Relaxed structures: Ag2HgBr4

Films of Ag2HgBr4 with (101) faces were cut to different thicknesses. Each has the bulk's composition, and bare surfaces. Indices refer to the conventional cell of the ordered crystal (I-42m). The in-plane lattice was held at the bulk's, and all atoms relaxed.

Ag2HgBr4 (I-42m), relaxed in PBEsol:
{"group": "I-42m", "cell": {"a": 5.996, "c": 11.973}, "sites": [["Ag", "4d", 0, 0.5, 0.25], ["Br", "8i", 0.2357, 0.2357, 0.6175], ["Hg", "2a", 0, 0, 0]]}

The (101) surface of Ag2HgBr4 (I-42m), 5.4 Å film, relaxed in r2SCAN:
7
Lattice="6.0714 0 0 -3.0357 6.8108 0 0 0 17.0945" pbc="T T F"
Br -1.329 3.875 6.431
Br 1.424 0.948 7.512
Ag 3.259 5.505 8.066
Hg -0.638 2.734 8.547
Ag 0.223 6.775 9.028
Br 1.424 4.521 9.582
Br 4.743 1.594 10.663

The (101) surface of Ag2HgBr4 (I-42m), 5.4 Å film, relaxed in PBEsol:
7
Lattice="5.9968 0 0 -2.9984 6.6949 0 0 0 17.0945" pbc="T T F"
Br -1.399 3.532 6.345
Br 1.341 0.773 7.607
Ag 3.274 5.091 7.91
Hg -0.436 2.688 8.547
Ag 3.274 0.285 9.184
Br 1.341 4.603 9.488
Br 4.598 1.844 10.749

The (101) surface of Ag2HgBr4 (I-42m), 5.4 Å film, relaxed in HSE06:
7
Lattice="6.3137 0 0 -3.1568 6.8253 0 0 0 17.0945" pbc="T T F"
Br -1.461 3.509 6.392
Br 1.381 0.735 7.675
Ag 3.375 5.127 7.8
Hg -0.277 2.74 8.547
Ag 3.375 0.353 9.294
Br 1.381 4.745 9.42
Br 4.853 1.972 10.703

The (101) surface of Ag2HgBr4 (I-42m), 10.7 Å film, relaxed in r2SCAN:
14
Lattice="6.0714 0 0 -3.0357 6.8108 0 0 0 22.4568" pbc="T T F"
Br -1.511 3.758 6.414
Br 1.588 1.085 7.584
Ag 3.569 5.531 8.093
Hg -0.136 2.967 8.448
Br 1.475 4.879 9.499
Ag 2.717 0.102 9.773
Br 4.441 2.142 10.514
Br -1.63 6.062 11.942
Ag -0.319 1.291 12.684
Br 1.475 3.324 12.958
Hg -0.136 5.237 14.009
Ag 3.569 2.672 14.364
Br 4.624 0.308 14.873
Br -1.511 4.446 16.042

The (101) surface of Ag2HgBr4 (I-42m), 10.7 Å film, relaxed in PBEsol:
14
Lattice="5.9968 0 0 -2.9984 6.6949 0 0 0 22.4568" pbc="T T F"
Br -1.526 3.636 6.473
Br 1.552 1.056 7.648
Ag 3.575 5.397 8.139
Hg -0.157 2.93 8.532
Br 1.494 4.795 9.535
Ag 2.702 0.065 9.766
Br 4.354 2.085 10.564
Br -1.643 5.979 11.892
Ag -0.297 1.304 12.69
Br 1.494 3.269 12.922
Hg -0.157 5.134 13.924
Ag 3.575 2.667 14.318
Br 4.55 0.313 14.809
Br -1.526 4.428 15.984

The (101) surface of Ag2HgBr4 (I-42m), 16.1 Å film, relaxed in r2SCAN:
21
Lattice="6.0714 0 0 -3.0357 6.8108 0 0 0 27.8191" pbc="T T F"
Br -1.473 3.781 6.321
Br 1.588 0.977 7.522
Ag 3.547 5.431 8.105
Hg -0.135 2.876 8.32
Br 1.476 4.738 9.512
Ag 2.76 0.004 9.701
Br 4.458 2.077 10.4
Br -1.642 5.976 11.859
Ag -0.009 1.406 12.429
Br 1.566 3.437 13.21
Hg 0.013 5.469 13.91
Br 4.602 0.69 14.609
Ag 3.026 2.721 15.39
Br -1.642 4.962 15.96
Br 1.423 2.05 17.419
Ag -0.276 4.123 18.118
Br 1.476 6.2 18.307
Hg 2.901 1.251 19.499
Ag 3.547 5.507 19.714
Br 4.624 3.15 20.297
Br 1.563 0.346 21.498

The (101) surface of Ag2HgBr4 (I-42m), 16.1 Å film, relaxed in PBEsol:
21
Lattice="5.9968 0 0 -2.9984 6.6949 0 0 0 27.8191" pbc="T T F"
Br -1.462 3.637 6.415
Br 1.568 0.923 7.624
Ag 3.573 5.269 8.188
Hg -0.127 2.819 8.446
Br 1.508 4.647 9.582
Ag -0.244 6.65 9.74
Br 4.377 2.014 10.483
Br -1.647 5.898 11.86
Ag -0.054 1.369 12.495
Br 1.523 3.373 13.186
Hg -0.037 5.376 13.91
Br 4.521 0.683 14.633
Ag 2.944 2.688 15.324
Br -1.647 4.854 15.959
Br 1.378 2.043 17.336
Ag -0.244 4.102 18.079
Br 1.508 6.105 18.237
Hg 2.871 1.238 19.373
Ag -2.424 5.483 19.631
Br 4.566 3.134 20.195
Br 1.536 0.42 21.404
